Relaxed surfaces of AsClZn2 (I-42d)

Miller indices refer to the conventional cell with roughly a = 5.5 Å, c = 11.7 Å. A slab's termination, or an adsorbate's site, needn't be the most stable one. Unless it was free, the lattice is the bulk crystal's, which may come from another functional.

A (101) slab (6 As, 6 Cl and 12 Zn atoms), relaxed in r2SCAN+rVV10 with the first 8 atoms held:
24
Lattice="5.5805 0 0 -2.7903 6.4962 0 0 0 28.2469" pbc="T T F"
Cl 0 2.901 12.01
Zn 3.984 0.977 12.639
Cl 2.79 5.55 13.269
Zn 1.395 3.54 14.081
As 2.79 1.702 14.529
Zn -1.194 6.275 15.159
As 0 4.351 15.789
Zn 4.185 2.514 16.237
Cl 0.206 5.171 7.01
Cl -0.022 1.545 8.249
Zn -1.006 3.679 8.168
Zn 1.39 6.003 8.949
As 2.729 4.117 9.499
Zn 1.631 2.103 10.069
As 2.816 0.204 10.753
Zn -1.442 4.917 11.226
Cl 0.029 0.518 16.997
Zn 1.14 5.426 17.518
Cl 3.084 2.977 18.495
As 0.106 5.727 19.602
Zn 1.663 1.251 19.769
Zn -0.647 3.527 20.085
Zn 4.531 0.349 20.801
As 0.339 2.012 21.569

A (110) slab (6 As, 6 Cl and 12 Zn atoms), relaxed in r2SCAN+rVV10 with the first 8 atoms held:
24
Lattice="7.0701 0 0 -2.6654 6.5485 0 0 0 24.0896" pbc="T T F"
Zn 2.166 5.848 10.916
As 0 0 11.058
Cl 2.202 3.274 11.058
Zn -0.195 2.338 11.201
Zn -1.528 5.612 12.889
Cl 3.535 0 13.031
As -1.333 3.274 13.031
Zn 3.499 2.574 13.174
As 2.512 3.204 6.406
Cl -0.006 0.054 7.236
Zn 0.62 2.288 7.436
Zn 2.081 5.144 7.589
Zn 3.597 2.158 8.219
Cl -1.135 3.185 8.847
As 0.894 6.507 9.042
Zn -1.374 5.922 9.199
Zn -0.042 2.648 14.89
As 2.226 3.233 15.048
Cl -2.467 6.459 15.243
Zn 2.264 5.433 15.871
Zn 3.414 1.87 16.501
Zn -0.713 5.562 16.654
Cl -1.339 3.328 16.854
As 1.179 6.478 17.683

A (211) slab (10 As, 10 Cl and 20 Zn atoms), relaxed in r2SCAN+rVV10 with the first 15 atoms held:
40
Lattice="7.0701 0 0 0.463 10.5857 0 0 0 25.9282" pbc="T T F"
Zn 3.962 6.044 10.761
As 4.868 1.567 11.242
Zn 2.629 2.164 11.635
Cl 3.998 8.379 11.852
Zn 1.601 9.195 12.333
Cl 2.665 4.606 12.462
Zn 0.268 5.528 12.68
As 1.333 0.832 13.073
Zn 6.164 1.535 13.202
As 0.463 7.644 13.683
Zn 5.294 8.241 14.076
Cl 6.2 3.87 14.293
Zn 3.803 4.686 14.774
Cl 4.868 0.096 14.903
Zn 2.47 1.018 15.121
Cl 6.351 6.9 7.007
As 4.171 9.999 7.558
Cl 4.981 2.931 7.692
Zn 4.288 7.639 7.77
Zn 3.097 3.85 8.48
As 2.716 6.13 8.722
Zn 2.256 9.769 8.762
Zn 0.377 6.421 8.966
Cl 1.474 2.385 9.384
Zn 4.982 10.417 9.729
Zn 5.97 3.145 9.876
Cl 0.528 9.147 9.989
As 6.219 5.348 10.641
As 4.074 6.911 15.616
Zn 1.771 7.406 15.61
As 2.723 3.103 16.181
Cl 1.861 9.976 16.78
Zn 0.677 3.559 17.259
Cl 0.566 6.164 17.335
Zn 5.621 7.432 17.352
Zn 4.517 2.983 17.632
Zn 3.731 9.526 17.859
Zn 5.989 0.471 18.439
As 6.362 2.736 18.97
As 5.533 9.002 19.147

A (102) slab (12 As, 12 Cl and 24 Zn atoms), relaxed in r2SCAN+rVV10 with the first 16 atoms held:
48
Lattice="5.5805 0 0 0 16.1935 0 0 0 24.3399" pbc="T T F"
Zn 1.395 0.24 11.013
As 2.79 2.125 11.159
Zn 1.596 4.149 11.159
As 2.79 6.174 11.159
Cl 2.79 10.222 11.159
Zn 1.194 12.246 11.159
Cl 2.79 14.27 11.159
Zn 1.395 8.059 11.305
Zn 4.185 6.413 13.035
Cl 0 0.202 13.181
Zn 3.984 2.226 13.181
Cl 0 4.251 13.181
As 0 8.299 13.181
Zn 4.387 10.323 13.181
As 0 12.347 13.181
Zn 4.185 14.233 13.327
As 3.237 10.257 6.278
As 3.314 5.84 6.75
Zn 2.64 8.08 6.743
Cl 2.92 14.352 7.042
Cl 2.935 1.988 7.138
Zn 1.694 11.392 7.557
Zn 1.844 0.071 7.695
Zn 1.526 4.92 7.818
Zn 4.418 10.172 8.342
Zn 4.641 14.101 8.642
Zn 3.802 6.381 9.044
As 0.079 12.042 9.088
As 0.009 16.192 9.106
Zn 4.111 1.829 9.233
Cl 5.576 4.055 9.184
Cl 0.011 8.151 9.164
Zn 1.321 12.643 15.107
Cl 2.802 6.322 15.176
Cl 2.785 10.417 15.156
As 2.799 14.475 15.234
As 2.869 2.43 15.252
Zn 1.011 8.092 15.296
Zn 1.85 0.372 15.698
Zn 1.628 4.3 15.998
Zn 4.316 9.553 16.521
Zn 4.634 14.401 16.645
Zn 4.484 3.08 16.783
Cl 0.145 12.485 17.202
Cl 0.13 0.121 17.297
Zn 5.43 6.393 17.597
As 0.524 8.632 17.59
As 0.447 4.215 18.062
